Relaxed structures from a DFT study of Cl at the Σ5 (001) twist grain boundary in fcc Cu

They can include metastable forms and reference structures, such as a clean host or a free molecule. Learned potentials proposed many of the starting structures, and made any amorphous part.

A periodic cell (ClCu149), relaxed in r2SCAN with the first 20 atoms held:
150
Lattice="5.6536 5.6536 0 -5.6536 5.6536 0 -2.8221 -0.5261 27.4167" pbc="T T T"
Cu 0.778 2.521 0.184
Cu -0.217 4.824 0.183
Cu -3.695 6.005 0.18
Cu 1.959 6.004 0.18
Cu -1.391 6.999 0.187
Cu 4.263 6.999 0.187
Cu 0.778 8.175 0.184
Cu -0.217 10.479 0.183
Cu -1.39 2.632 25.441
Cu -3.695 3.625 25.447
Cu -5.87 4.803 25.442
Cu -0.216 4.804 25.442
Cu -4.876 7.107 25.445
Cu 0.778 7.106 25.445
Cu -1.39 8.286 25.441
Cu -3.695 9.279 25.447
Cu -2.543 0.307 25.665
Cu -2.543 5.96 25.665
Cu -5.37 3.142 27.379
Cu 0.284 3.142 27.379
Cu -0.885 3.119 1.914
Cu -4.226 4.231 1.916
Cu 1.428 4.231 1.915
Cu -1.999 5.346 1.914
Cu 3.653 5.346 1.913
Cu -3.111 7.657 1.915
Cu 2.541 7.657 1.917
Cu -0.884 8.774 1.914
Cu 0.273 0.847 1.978
Cu 0.273 6.501 1.979
Cu -1.442 1.415 3.712
Cu 0.827 2.554 3.713
Cu -2.564 3.678 3.725
Cu 3.089 3.677 3.723
Cu -0.305 4.798 3.713
Cu -3.687 5.938 3.713
Cu 1.965 5.937 3.715
Cu -1.442 7.07 3.712
Cu 0.827 8.207 3.714
Cu -0.305 10.454 3.712
Cu 0.251 0.851 5.49
Cu -0.878 3.11 5.501
Cu -4.272 4.247 5.5
Cu 1.383 4.244 5.502
Cu -2.007 5.376 5.503
Cu 3.645 5.373 5.501
Cu 0.249 6.503 5.49
Cu -3.141 7.637 5.5
Cu 2.513 7.637 5.499
Cu -0.879 8.767 5.501
Cu -1.453 1.414 7.283
Cu 0.805 2.548 7.283
Cu -2.582 3.682 7.281
Cu -0.322 4.808 7.288
Cu -3.719 5.943 7.28
Cu 1.935 5.944 7.276
Cu -1.452 7.073 7.284
Cu 0.807 8.205 7.277
Cu -2.582 9.332 7.285
Cu -0.325 10.467 7.289
Cu -0.901 3.105 9.073
Cu 1.367 4.245 9.065
Cu -4.287 4.251 9.065
Cu -2.037 5.382 9.065
Cu 3.613 5.379 9.069
Cu -5.421 6.514 9.076
Cu 0.237 6.516 9.062
Cu -3.164 7.635 9.063
Cu 2.495 7.64 9.055
Cu -0.894 8.768 9.073
Cu -5.996 4.816 10.819
Cu -0.343 4.826 10.802
Cu -2.622 9.321 10.848
Cu -1.518 1.42 10.879
Cu 0.797 2.534 10.877
Cu -2.622 3.67 10.851
Cu -3.722 5.968 10.887
Cu 1.921 5.972 10.873
Cu -1.472 7.084 10.857
Cu 0.826 8.187 10.865
Cu -0.912 3.171 12.572
Cu -4.301 4.273 12.608
Cu 1.281 4.316 12.581
Cu -2.017 5.328 12.623
Cu -5.586 6.442 12.601
Cu 0.153 6.519 12.647
Cu -0.822 8.813 12.595
Cu 3.567 5.251 12.652
Cu -3.028 7.695 12.727
Cu -3.136 1.965 12.848
Cl -4.625 7.227 14.528
Cu -5.998 4.67 14.573
Cu -0.26 4.848 14.565
Cu 2.223 3.804 14.713
Cu -1.459 2.575 14.815
Cu -3.622 3.666 14.798
Cu 3.147 6.039 14.833
Cu 0.94 7.105 14.807
Cu -1.341 8.059 14.774
Cu -2.512 5.908 14.866
Cu 1.444 5.361 16.538
Cu -0.828 0.847 16.603
Cu -3.078 1.996 16.626
Cu 0.314 3.174 16.553
Cu -1.924 4.255 16.571
Cu -4.233 5.335 16.596
Cu -0.78 6.483 16.571
Cu -3.018 7.669 16.637
Cu 0.313 8.782 16.553
Cu -1.897 9.913 16.555
Cu 2.015 3.692 18.349
Cu -4.775 7.089 18.349
Cu -2.521 0.283 18.369
Cu -1.366 2.564 18.357
Cu -3.646 3.68 18.376
Cu -5.904 4.822 18.371
Cu -0.242 4.818 18.373
Cu -2.514 5.941 18.35
Cu 0.879 7.072 18.359
Cu -1.357 8.217 18.371
Cu -0.822 0.867 20.144
Cu -3.081 1.99 20.136
Cu -1.951 4.254 20.14
Cu -4.214 5.388 20.143
Cu 1.441 5.38 20.145
Cu -0.824 6.514 20.139
Cu -3.084 7.647 20.135
Cu -1.952 9.907 20.142
Cu -5.344 3.124 20.155
Cu 0.314 3.124 20.156
Cu -2.527 0.299 21.916
Cu -1.403 2.56 21.923
Cu -3.649 3.689 21.925
Cu -5.919 4.83 21.923
Cu -0.265 4.83 21.927
Cu -2.527 5.953 21.913
Cu -4.786 7.076 21.923
Cu 0.867 7.074 21.921
Cu -1.403 8.211 21.925
Cu -3.647 9.344 21.926
Cu -3.092 1.971 23.717
Cu -5.359 3.127 23.654
Cu 0.293 3.127 23.653
Cu -1.981 4.283 23.716
Cu -4.205 5.398 23.718
Cu 1.449 5.399 23.72
Cu -6.516 6.511 23.713
Cu -0.863 6.51 23.715
Cu -3.091 7.625 23.717
Cu -1.979 9.937 23.716

A periodic cell (ClCu149), relaxed in r2SCAN with the first 20 atoms held:
150
Lattice="5.6536 5.6536 0 -5.6536 5.6536 0 -2.8221 -0.5261 27.4167" pbc="T T T"
Cu 0.778 2.521 0.184
Cu -0.217 4.824 0.183
Cu -3.695 6.005 0.18
Cu 1.959 6.004 0.18
Cu -1.391 6.999 0.187
Cu 4.263 6.999 0.187
Cu 0.778 8.175 0.184
Cu -0.217 10.479 0.183
Cu -1.39 2.632 25.441
Cu -3.695 3.625 25.447
Cu -5.87 4.803 25.442
Cu -0.216 4.804 25.442
Cu -4.876 7.107 25.445
Cu 0.778 7.106 25.445
Cu -1.39 8.286 25.441
Cu -3.695 9.279 25.447
Cu -2.543 0.307 25.665
Cu -2.543 5.96 25.665
Cu -5.37 3.142 27.379
Cu 0.284 3.142 27.379
Cu -0.875 3.117 1.915
Cu -4.218 4.229 1.912
Cu 1.438 4.228 1.912
Cu -1.99 5.343 1.913
Cu 3.665 5.343 1.913
Cu -3.101 7.655 1.914
Cu 2.551 7.655 1.913
Cu -0.875 8.771 1.915
Cu 0.283 0.844 1.978
Cu 0.283 6.499 1.976
Cu -1.424 1.412 3.71
Cu 0.847 2.55 3.71
Cu -2.547 3.672 3.72
Cu 3.106 3.671 3.721
Cu -0.285 4.794 3.708
Cu -3.668 5.932 3.711
Cu 1.986 5.933 3.71
Cu -1.424 7.064 3.71
Cu 0.846 8.202 3.711
Cu -0.286 10.448 3.712
Cu 0.28 0.844 5.484
Cu -0.85 3.107 5.496
Cu -4.243 4.238 5.496
Cu 1.409 4.24 5.496
Cu -1.978 5.366 5.496
Cu 3.672 5.367 5.497
Cu 0.279 6.496 5.486
Cu -3.114 7.628 5.498
Cu 2.539 7.629 5.498
Cu -0.852 8.757 5.496
Cu -1.415 1.407 7.272
Cu 0.843 2.541 7.276
Cu -2.545 3.671 7.278
Cu -0.285 4.802 7.289
Cu -3.68 5.929 7.273
Cu 1.971 5.933 7.277
Cu -1.415 7.058 7.276
Cu 0.841 8.194 7.274
Cu -2.548 9.326 7.277
Cu -0.285 10.456 7.277
Cu -3.114 7.625 9.048
Cu 2.539 7.628 9.047
Cu -0.853 3.094 9.064
Cu -4.243 4.232 9.06
Cu 1.417 4.235 9.066
Cu -1.993 5.367 9.066
Cu 3.668 5.371 9.057
Cu -5.371 6.498 9.059
Cu 0.279 6.506 9.067
Cu -0.856 8.755 9.059
Cu -5.944 4.802 10.815
Cu -0.291 4.8 10.8
Cu -2.539 9.305 10.85
Cu -1.438 1.398 10.853
Cu 0.874 2.515 10.854
Cu -2.567 3.637 10.857
Cu -3.688 5.947 10.858
Cu 1.995 5.964 10.856
Cu -1.451 7.08 10.861
Cu 0.862 8.203 10.852
Cu -0.833 3.046 12.547
Cu 1.463 4.243 12.533
Cu 0.264 6.561 12.543
Cu -4.278 4.284 12.624
Cu -2.046 5.338 12.559
Cu 3.69 5.311 12.632
Cu -5.43 6.468 12.63
Cu -0.8 8.789 12.626
Cu -3.108 1.983 12.847
Cu -3.11 7.627 12.848
Cl -0.228 4.84 14.228
Cu -5.939 4.819 14.577
Cu -1.468 2.446 14.81
Cu 2.118 3.647 14.796
Cu -3.607 3.706 14.812
Cu -2.678 6.012 14.807
Cu 3.057 5.966 14.815
Cu -4.812 7.151 14.808
Cu 0.9 7.235 14.794
Cu -1.417 8.158 14.816
Cu -0.828 0.847 16.563
Cu -3.112 2.004 16.614
Cu 0.28 3.121 16.603
Cu -1.992 4.267 16.606
Cu -4.27 5.376 16.563
Cu 1.428 5.395 16.604
Cu -0.848 6.537 16.605
Cu -3.112 7.658 16.612
Cu 0.265 8.812 16.563
Cu -1.952 9.937 16.562
Cu -2.528 0.307 18.374
Cu -1.411 2.567 18.362
Cu -3.692 3.697 18.378
Cu 1.98 3.701 18.362
Cu -5.936 4.828 18.374
Cu -0.283 4.828 18.359
Cu -2.548 5.956 18.362
Cu -4.807 7.076 18.376
Cu 0.844 7.093 18.363
Cu -1.412 8.236 18.375
Cu -3.111 2.001 20.14
Cu -1.977 4.262 20.144
Cu 1.413 5.393 20.143
Cu -0.85 6.525 20.143
Cu -3.111 7.655 20.14
Cu -0.847 0.875 20.151
Cu -5.373 3.129 20.161
Cu 0.282 3.132 20.153
Cu -4.238 5.39 20.151
Cu -1.98 9.919 20.15
Cu -2.546 0.306 21.919
Cu -1.422 2.566 21.927
Cu -3.666 3.695 21.93
Cu -5.936 4.835 21.927
Cu -0.283 4.835 21.924
Cu -2.544 5.958 21.916
Cu -4.804 7.081 21.93
Cu 0.849 7.08 21.926
Cu -1.423 8.218 21.93
Cu -3.667 9.35 21.926
Cu -3.1 1.974 23.72
Cu -5.37 3.13 23.656
Cu 0.284 3.131 23.655
Cu -1.988 4.287 23.717
Cu -4.215 5.4 23.72
Cu 1.438 5.4 23.718
Cu -6.526 6.513 23.717
Cu -0.873 6.512 23.715
Cu -3.101 7.627 23.72
Cu -1.989 9.94 23.718

A periodic cell (ClCu149), relaxed in r2SCAN with the first 20 atoms held:
150
Lattice="5.6536 5.6536 0 -5.6536 5.6536 0 -2.8221 -0.5261 27.4167" pbc="T T T"
Cu 0.778 2.521 0.184
Cu -0.217 4.824 0.183
Cu -3.695 6.005 0.18
Cu 1.959 6.004 0.18
Cu -1.391 6.999 0.187
Cu 4.263 6.999 0.187
Cu 0.778 8.175 0.184
Cu -0.217 10.479 0.183
Cu -1.39 2.632 25.441
Cu -3.695 3.625 25.447
Cu -5.87 4.803 25.442
Cu -0.216 4.804 25.442
Cu -4.876 7.107 25.445
Cu 0.778 7.106 25.445
Cu -1.39 8.286 25.441
Cu -3.695 9.279 25.447
Cu -2.543 0.307 25.665
Cu -2.543 5.96 25.665
Cu -5.37 3.142 27.379
Cu 0.284 3.142 27.379
Cu -0.875 3.119 1.915
Cu -4.216 4.23 1.911
Cu 1.437 4.228 1.913
Cu -1.99 5.345 1.913
Cu 3.663 5.344 1.912
Cu -3.102 7.654 1.916
Cu 2.551 7.655 1.915
Cu -0.875 8.772 1.914
Cu 0.283 0.846 1.976
Cu 0.283 6.499 1.977
Cu -1.423 1.411 3.708
Cu 0.846 2.55 3.711
Cu -2.547 3.673 3.722
Cu 3.108 3.674 3.72
Cu -0.285 4.796 3.713
Cu -3.67 5.932 3.709
Cu 1.985 5.934 3.711
Cu -1.423 7.066 3.711
Cu 0.846 8.207 3.708
Cu -0.285 10.45 3.711
Cu 0.282 0.844 5.489
Cu -0.85 3.104 5.496
Cu -4.245 4.238 5.5
Cu 1.411 4.242 5.496
Cu -1.981 5.368 5.498
Cu 3.674 5.371 5.5
Cu 0.28 6.503 5.485
Cu -3.114 7.63 5.497
Cu 2.539 7.631 5.496
Cu -0.853 8.762 5.5
Cu -1.415 1.398 7.273
Cu 0.847 2.543 7.282
Cu -2.545 3.667 7.284
Cu -0.285 4.805 7.277
Cu -3.69 5.933 7.275
Cu 1.972 5.942 7.282
Cu -1.421 7.063 7.282
Cu 0.842 8.207 7.273
Cu -2.538 9.33 7.275
Cu -0.286 10.458 7.3
Cu -0.862 3.046 9.041
Cu 1.468 4.229 9.041
Cu -2.043 5.378 9.042
Cu 0.288 6.564 9.041
Cu -4.245 4.223 9.086
Cu 3.67 5.386 9.085
Cu -5.36 6.501 9.088
Cu -3.113 7.629 9.079
Cu 2.539 7.631 9.077
Cu -0.867 8.761 9.087
Cu -5.944 4.806 10.83
Cl -0.281 4.815 10.811
Cu -1.377 1.431 10.911
Cu 0.956 2.452 10.938
Cu -2.637 3.562 10.937
Cu -3.664 5.892 10.911
Cu 2.065 6.05 10.938
Cu -1.532 7.154 10.94
Cu 0.802 8.18 10.91
Cu -2.564 9.369 10.908
Cu -0.697 3.043 12.743
Cu -4.315 4.246 12.657
Cu 1.465 4.39 12.735
Cu 3.73 5.362 12.663
Cu -5.385 6.434 12.661
Cu 0.12 6.566 12.749
Cu -0.845 8.831 12.658
Cu -2.052 5.208 12.75
Cu -3.111 1.985 12.907
Cu -3.115 7.637 12.905
Cu -5.939 4.821 14.608
Cu -0.286 4.818 14.63
Cu -3.607 3.702 14.83
Cu 3.046 5.954 14.834
Cu -4.813 7.153 14.828
Cu -1.411 8.152 14.834
Cu -1.47 2.507 14.863
Cu 2.037 3.644 14.858
Cu -2.601 6.009 14.861
Cu 0.9 7.145 14.859
Cu -0.847 0.841 16.567
Cu -3.112 2 16.636
Cu 0.263 3.147 16.58
Cu -1.962 4.278 16.583
Cu -4.271 5.39 16.564
Cu 1.394 5.372 16.578
Cu -0.828 6.502 16.58
Cu -3.112 7.652 16.634
Cu 0.282 8.812 16.565
Cu -1.951 9.916 16.567
Cu -1.41 2.564 18.365
Cu -3.68 3.706 18.366
Cu 1.979 3.698 18.365
Cu -5.936 4.825 18.368
Cu -0.282 4.825 18.375
Cu 3.111 5.945 18.364
Cu -2.546 5.953 18.363
Cu -4.818 7.085 18.366
Cu 0.843 7.089 18.364
Cu -1.402 8.221 18.365
Cu -0.85 0.868 20.146
Cu -3.112 1.999 20.136
Cu -1.978 4.259 20.144
Cu -4.242 5.391 20.145
Cu 1.413 5.39 20.144
Cu -0.85 6.523 20.143
Cu -3.111 7.652 20.136
Cu -1.976 9.912 20.145
Cu -5.37 3.131 20.156
Cu 0.283 3.129 20.154
Cu -2.546 0.303 21.915
Cu -1.422 2.562 21.925
Cu -3.665 3.695 21.926
Cu -5.936 4.834 21.927
Cu -0.283 4.833 21.927
Cu -2.546 5.957 21.914
Cu -4.804 7.08 21.926
Cu 0.848 7.08 21.924
Cu -1.423 8.215 21.926
Cu -3.667 9.348 21.924
Cu -3.1 1.973 23.718
Cu -5.369 3.129 23.655
Cu 0.284 3.129 23.654
Cu -1.989 4.285 23.717
Cu -4.214 5.401 23.719
Cu 1.439 5.4 23.718
Cu -6.527 6.512 23.716
Cu -0.874 6.512 23.716
Cu -3.101 7.627 23.718
Cu -1.99 9.938 23.716

A periodic cell (ClCu150), relaxed in r2SCAN with the first 20 atoms held:
151
Lattice="5.6536 5.6536 0 -5.6536 5.6536 0 -2.8221 -0.5261 27.4167" pbc="T T T"
Cu 0.778 2.521 0.184
Cu -0.217 4.824 0.183
Cu -3.695 6.005 0.18
Cu 1.959 6.004 0.18
Cu -1.391 6.999 0.187
Cu 4.263 6.999 0.187
Cu 0.778 8.175 0.184
Cu -0.217 10.479 0.183
Cu -1.39 2.632 25.441
Cu -3.695 3.625 25.447
Cu -5.87 4.803 25.442
Cu -0.216 4.804 25.442
Cu -4.876 7.107 25.445
Cu 0.778 7.106 25.445
Cu -1.39 8.286 25.441
Cu -3.695 9.279 25.447
Cu -2.543 0.307 25.665
Cu -2.543 5.96 25.665
Cu -5.37 3.142 27.379
Cu 0.284 3.142 27.379
Cu -0.864 3.113 1.91
Cu -4.203 4.224 1.902
Cu 1.448 4.222 1.903
Cu -1.979 5.337 1.905
Cu 3.675 5.338 1.906
Cu -3.091 7.65 1.906
Cu 2.564 7.651 1.908
Cu -0.865 8.766 1.908
Cu 0.295 0.841 1.969
Cu 0.294 6.492 1.97
Cu -1.4 1.403 3.696
Cu 0.868 2.538 3.699
Cu -2.524 3.664 3.71
Cu 3.126 3.66 3.705
Cu -0.264 4.784 3.698
Cu -3.645 5.923 3.698
Cu 2.007 5.922 3.693
Cu -1.403 7.053 3.696
Cu 0.868 8.195 3.692
Cu -0.261 10.439 3.691
Cu 0.312 0.827 5.467
Cu -0.821 3.09 5.482
Cu -4.21 4.225 5.477
Cu 1.443 4.223 5.473
Cu -1.947 5.354 5.485
Cu 3.707 5.351 5.466
Cu 0.314 6.487 5.46
Cu -3.08 7.612 5.483
Cu 2.571 7.614 5.472
Cu -0.82 8.748 5.466
Cu -1.377 1.373 7.243
Cu 0.886 2.514 7.247
Cu -0.229 4.79 7.247
Cu 2.022 5.913 7.242
Cu -1.362 7.06 7.242
Cu 0.885 8.179 7.247
Cu -2.502 9.317 7.249
Cu -2.512 3.648 7.257
Cu -3.648 5.909 7.262
Cu -0.249 10.432 7.251
Cu -0.804 3.062 8.995
Cu 1.465 4.232 9.024
Cu -1.888 5.365 8.98
Cu 0.367 6.496 9.043
Cu -3.061 7.625 9
Cu 2.587 7.582 9.016
Cu -0.797 8.74 9.046
Cu -4.222 4.198 9.052
Cu 3.719 5.333 9.066
Cu -5.355 6.443 9.057
Cu -2.457 3.648 10.74
Cu -3.501 5.906 10.66
Cu -1.44 1.404 10.835
Cu 0.831 2.541 10.755
Cu -0.231 4.798 10.757
Cu -1.285 7.101 10.848
Cu -2.552 9.238 10.815
Cu -5.997 4.7 10.94
Cu 2.095 5.861 10.924
Cu 0.982 8.144 10.853
Cu -3.967 4.272 12.512
Cu -0.968 3.24 12.599
Cu 1.281 4.128 12.6
Cu -1.809 5.432 12.605
Cu 0.381 6.339 12.618
Cl -4.515 6.568 12.666
Cu -3.192 2.002 12.883
Cu -2.603 7.818 12.887
Cu -0.236 8.616 12.935
Cu -2.071 10.17 12.995
Cu -1.045 0.922 13.206
Cu -0.291 4.827 14.608
Cu -3.739 3.698 14.832
Cu -5.999 4.795 14.822
Cu 2.962 6.014 14.845
Cu 0.773 7.161 14.838
Cu -1.523 2.624 14.873
Cu 1.979 3.713 14.854
Cu -2.562 5.97 14.86
Cu -4.875 7.173 14.934
Cu -1.479 8.235 14.954
Cu -0.911 0.889 16.596
Cu -3.176 2.022 16.646
Cu 0.222 3.199 16.595
Cu -2.023 4.293 16.599
Cu -4.292 5.401 16.601
Cu 1.338 5.417 16.594
Cu -0.877 6.513 16.61
Cu -3.166 7.665 16.648
Cu 0.239 8.81 16.647
Cu -2.036 9.961 16.642
Cu -1.453 2.589 18.384
Cu -3.713 3.72 18.401
Cu 1.927 3.72 18.393
Cu -0.326 4.843 18.398
Cu -5.975 4.854 18.397
Cu -2.584 5.97 18.395
Cu 3.065 5.979 18.393
Cu -4.86 7.11 18.384
Cu 0.801 7.099 18.405
Cu -1.455 8.234 18.387
Cu -0.883 0.888 20.164
Cu -3.142 2.014 20.164
Cu -5.405 3.146 20.172
Cu 0.249 3.143 20.174
Cu -2.008 4.273 20.168
Cu -4.274 5.41 20.162
Cu 1.382 5.403 20.167
Cu -0.882 6.539 20.168
Cu -3.147 7.669 20.155
Cu -2.008 9.927 20.162
Cu -2.567 0.312 21.928
Cu -1.443 2.574 21.942
Cu -3.689 3.706 21.937
Cu -5.958 4.846 21.938
Cu -0.304 4.844 21.941
Cu -2.569 5.968 21.928
Cu -4.829 7.09 21.94
Cu 0.827 7.09 21.941
Cu -1.445 8.228 21.939
Cu -3.688 9.358 21.939
Cu -3.111 1.979 23.724
Cu -5.381 3.136 23.661
Cu 0.273 3.135 23.663
Cu -2.001 4.291 23.724
Cu -4.225 5.405 23.726
Cu 1.429 5.406 23.725
Cu -6.54 6.517 23.726
Cu -0.886 6.517 23.724
Cu -3.112 7.632 23.724
Cu -1.999 9.945 23.724

A periodic cell (ClCu149), relaxed in r2SCAN with the first 20 atoms held:
150
Lattice="5.6536 5.6536 0 -5.6536 5.6536 0 -2.8221 -0.5261 27.4167" pbc="T T T"
Cu 0.778 2.521 0.184
Cu -0.217 4.824 0.183
Cu -3.695 6.005 0.18
Cu 1.959 6.004 0.18
Cu -1.391 6.999 0.187
Cu 4.263 6.999 0.187
Cu 0.778 8.175 0.184
Cu -0.217 10.479 0.183
Cu -1.39 2.632 25.441
Cu -3.695 3.625 25.447
Cu -5.87 4.803 25.442
Cu -0.216 4.804 25.442
Cu -4.876 7.107 25.445
Cu 0.778 7.106 25.445
Cu -1.39 8.286 25.441
Cu -3.695 9.279 25.447
Cu -2.543 0.307 25.665
Cu -2.543 5.96 25.665
Cu -5.37 3.142 27.379
Cu 0.284 3.142 27.379
Cu -0.877 3.129 1.915
Cu -4.217 4.239 1.914
Cu 1.437 4.239 1.914
Cu -1.991 5.355 1.917
Cu 3.662 5.356 1.916
Cu -3.103 7.665 1.915
Cu 2.55 7.666 1.915
Cu -0.876 8.782 1.916
Cu 0.282 0.856 1.979
Cu 0.282 6.509 1.978
Cu -1.424 1.434 3.714
Cu 0.844 2.571 3.713
Cu -2.549 3.694 3.725
Cu 3.105 3.694 3.723
Cu -0.288 4.816 3.714
Cu -3.671 5.953 3.713
Cu 1.982 5.956 3.713
Cu -1.424 7.087 3.712
Cu 0.844 8.225 3.713
Cu -0.288 10.469 3.713
Cu 0.277 0.876 5.491
Cu -0.853 3.138 5.504
Cu -4.247 4.27 5.501
Cu 1.408 4.273 5.5
Cu -1.983 5.399 5.502
Cu 3.67 5.399 5.499
Cu 0.275 6.532 5.49
Cu -3.117 7.66 5.498
Cu 2.537 7.661 5.503
Cu -0.855 8.792 5.505
Cu -1.417 1.451 7.284
Cu 0.839 2.587 7.28
Cu -2.546 3.714 7.285
Cu 3.098 3.713 7.282
Cu -0.287 4.846 7.29
Cu -3.684 5.975 7.284
Cu 1.968 5.976 7.282
Cu -1.424 7.101 7.286
Cu 0.839 8.237 7.281
Cu -0.291 10.502 7.29
Cu -3.114 2.023 9.062
Cu -0.848 3.156 9.084
Cu -4.257 4.283 9.056
Cu 1.409 4.292 9.084
Cu -1.995 5.415 9.079
Cu 3.653 5.408 9.062
Cu -5.374 6.563 9.076
Cu 0.278 6.571 9.062
Cu -3.119 7.685 9.06
Cu -0.866 8.807 9.075
Cu -1.437 1.447 10.832
Cu -2.602 3.697 10.839
Cu -5.942 4.854 10.809
Cu -0.269 4.915 10.799
Cu 0.893 2.59 10.882
Cu -3.682 6.004 10.865
Cu 1.976 6.033 10.882
Cu -1.455 7.149 10.867
Cu 0.843 8.242 10.882
Cu -2.574 9.373 10.895
Cu -4.273 4.308 12.637
Cu -2.031 5.414 12.574
Cu 3.75 5.421 12.606
Cu -5.362 6.472 12.627
Cu -0.83 8.874 12.628
Cu 1.515 4.493 12.713
Cu 0.122 6.589 12.667
Cu -3.265 1.94 12.866
Cl -0.704 3.3 12.904
Cu -3.083 7.673 12.873
Cu -5.96 4.81 14.588
Cu -0.228 4.913 14.711
Cu -1.48 2.365 14.839
Cu -3.648 3.646 14.826
Cu -2.589 5.931 14.816
Cu 2.987 5.867 14.789
Cu 0.889 7.125 14.84
Cu -1.404 8.101 14.793
Cu 2.052 3.58 14.851
Cu -4.748 7.035 14.862
Cu -1.953 4.224 16.548
Cu -0.845 0.777 16.556
Cu -3.105 1.952 16.615
Cu 0.269 3.09 16.555
Cu -4.25 5.325 16.581
Cu 1.4 5.325 16.585
Cu -0.836 6.475 16.579
Cu -3.094 7.606 16.63
Cu 0.267 8.774 16.567
Cu -1.947 9.87 16.563
Cu -1.405 2.526 18.355
Cu -3.67 3.659 18.364
Cu 1.98 3.659 18.364
Cu -5.932 4.788 18.375
Cu -0.283 4.782 18.366
Cu -2.537 5.91 18.362
Cu 3.113 5.907 18.359
Cu -4.814 7.046 18.356
Cu 0.848 7.053 18.355
Cu -1.402 8.185 18.368
Cu -0.849 0.841 20.14
Cu -3.107 1.967 20.133
Cu 0.285 3.099 20.149
Cu -1.975 4.227 20.141
Cu -4.235 5.362 20.143
Cu 1.414 5.362 20.139
Cu -0.844 6.494 20.138
Cu -3.112 7.623 20.134
Cu -1.975 9.882 20.146
Cu -5.366 3.1 20.154
Cu -2.544 0.283 21.912
Cu -1.42 2.542 21.924
Cu -3.663 3.673 21.925
Cu -5.932 4.814 21.923
Cu -0.282 4.813 21.922
Cu -2.542 5.937 21.911
Cu -4.804 7.06 21.923
Cu 0.851 7.06 21.923
Cu -1.421 8.195 21.924
Cu -3.666 9.329 21.923
Cu -3.099 1.963 23.719
Cu -5.369 3.119 23.654
Cu 0.285 3.119 23.654
Cu -1.988 4.275 23.715
Cu -4.213 5.39 23.717
Cu 1.44 5.39 23.717
Cu -6.526 6.501 23.717
Cu -0.872 6.501 23.716
Cu -3.101 7.616 23.717
Cu -1.988 9.928 23.713
